Relaxed structures from a DFT study of an SnS-type monolayer of SnTe; at +4% biaxial strain

They can include metastable forms, forms that only their symmetry keeps from distorting, and reference structures, such as a clean host or a free molecule. Many lattices were held, and may come from another functional.

A free-standing sheet (2 Sn and 2 Te atoms), relaxed in r2SCAN+rVV10:
4
Lattice="4.7893 0 0 0 4.6805 0 0 0 18" pbc="T T F"
Te 0.203 0 7.502
Sn 2.598 2.34 7.638
Sn 0.203 0 10.362
Te 2.598 2.34 10.498

A free-standing sheet (2 Sn and 2 Te atoms), relaxed in r2SCAN+rVV10:
4
Lattice="4.7893 0 0 0 4.6805 0 0 0 18" pbc="T T F"
Te 0.002 0.001 7.556
Sn 2.798 2.339 7.602
Sn 0.404 0 10.417
Te 2.397 2.341 10.463

A free-standing sheet (2 Sn and 2 Te atoms), relaxed in r2SCAN+rVV10:
4
Lattice="4.7893 0 0 0 4.6805 0 0 0 18" pbc="T T F"
Te 0.248 0 7.521
Sn 2.329 2.34 7.6
Sn 0.471 0 10.4
Te 2.553 2.34 10.479

A free-standing sheet (2 Sn and 2 Te atoms), relaxed in r2SCAN+rVV10:
4
Lattice="4.7893 0 0 0 4.6805 0 0 0 18" pbc="T T F"
Te 0.203 4.498 7.539
Sn 2.598 2.523 7.602
Sn 0.203 0.183 10.398
Te 2.598 2.158 10.461

A free-standing sheet (2 Sn and 2 Te atoms), relaxed in r2SCAN+rVV10 while held at one point of the path of reversal:
4
Lattice="4.7893 0 0 0 4.6805 0 0 0 18" pbc="T T F"
Sn 2.599 2.523 7.62
Te 0.203 4.496 7.559
Sn 0.202 0.185 10.417
Te 2.598 2.158 10.479

A free-standing sheet (2 Sn and 2 Te atoms), relaxed in r2SCAN:
4
Lattice="4.877 0 0 0 4.6852 0 0 0 18" pbc="T T F"
Te 0.207 0 7.504
Sn 2.645 2.343 7.639
Sn 0.207 0 10.361
Te 2.645 2.343 10.496

A free-standing sheet (2 Sn and 2 Te atoms), relaxed in r2SCAN:
4
Lattice="4.877 0 0 0 4.6852 0 0 0 18" pbc="T T F"
Te 4.853 0 7.558
Sn 2.875 2.342 7.577
Sn 0.438 0 10.415
Te 2.415 2.343 10.433

A free-standing sheet (2 Sn and 2 Te atoms), relaxed in r2SCAN:
4
Lattice="4.877 0 0 0 4.6852 0 0 0 18" pbc="T T F"
Te 0.278 0 7.527
Sn 2.313 2.343 7.586
Sn 0.539 0 10.414
Te 2.574 2.343 10.473

A free-standing sheet (2 Sn and 2 Te atoms), relaxed in r2SCAN:
4
Lattice="4.877 0 0 0 4.6852 0 0 0 18" pbc="T T F"
Te 0.207 4.484 7.549
Sn 2.645 2.544 7.598
Sn 0.207 0.202 10.402
Te 2.645 2.141 10.451

A free-standing sheet (2 Sn and 2 Te atoms), relaxed in r2SCAN while held at one point of the path of reversal:
4
Lattice="4.877 0 0 0 4.6852 0 0 0 18" pbc="T T F"
Sn 2.646 2.544 7.609
Te 0.207 4.482 7.562
Sn 0.206 0.202 10.414
Te 2.645 2.141 10.461

A free-standing sheet (2 Sn and 2 Te atoms), relaxed in PBEsol:
4
Lattice="4.652 0 0 0 4.6521 0 0 0 18" pbc="T T F"
Te 0.067 0.004 7.505
Sn 2.653 2.32 7.672
Sn 0.327 4.651 10.369
Te 2.393 2.33 10.537

A free-standing sheet (2 Sn and 2 Te atoms), relaxed in PBEsol:
4
Lattice="4.652 0 0 0 4.6521 0 0 0 18" pbc="T T F"
Te 0.197 0 7.47
Sn 2.521 2.326 7.666
Sn 0.2 0 10.334
Te 2.523 2.326 10.53

A free-standing sheet (2 Sn and 2 Te atoms), relaxed in PBEsol:
4
Lattice="4.652 0 0 0 4.6521 0 0 0 18" pbc="T T F"
Te 0.197 4.522 7.483
Sn 2.523 2.456 7.652
Sn 0.197 0.13 10.348
Te 2.523 2.196 10.517

A free-standing sheet (2 Sn and 2 Te atoms), relaxed in PBEsol while held at one point of the path of reversal:
4
Lattice="4.652 0 0 0 4.6521 0 0 0 18" pbc="T T F"
Te 0.197 4.522 7.505
Sn 2.525 2.453 7.673
Sn 0.196 0.133 10.369
Te 2.523 2.196 10.537

A free-standing sheet (2 Sn and 2 Te atoms), relaxed in LDA:
4
Lattice="4.6133 0 0 0 4.6134 0 0 0 18" pbc="T T F"
Te 0.069 0.004 7.519
Sn 2.629 2.301 7.674
Sn 0.322 4.612 10.368
Te 2.376 2.31 10.522

A free-standing sheet (2 Sn and 2 Te atoms), relaxed in LDA:
4
Lattice="4.6133 0 0 0 4.6134 0 0 0 18" pbc="T T F"
Te 0.196 0 7.486
Sn 2.503 2.307 7.666
Sn 0.195 0 10.334
Te 2.502 2.307 10.514

A free-standing sheet (2 Sn and 2 Te atoms), relaxed in LDA:
4
Lattice="4.6133 0 0 0 4.6134 0 0 0 18" pbc="T T F"
Te 0.196 4.487 7.498
Sn 2.502 2.433 7.654
Sn 0.196 0.127 10.346
Te 2.502 2.18 10.502

A free-standing sheet (2 Sn and 2 Te atoms), relaxed in LDA while held at one point of the path of reversal:
4
Lattice="4.6133 0 0 0 4.6134 0 0 0 18" pbc="T T F"
Te 0.195 4.487 7.519
Sn 2.503 2.431 7.674
Sn 0.195 0.129 10.368
Te 2.503 2.18 10.523
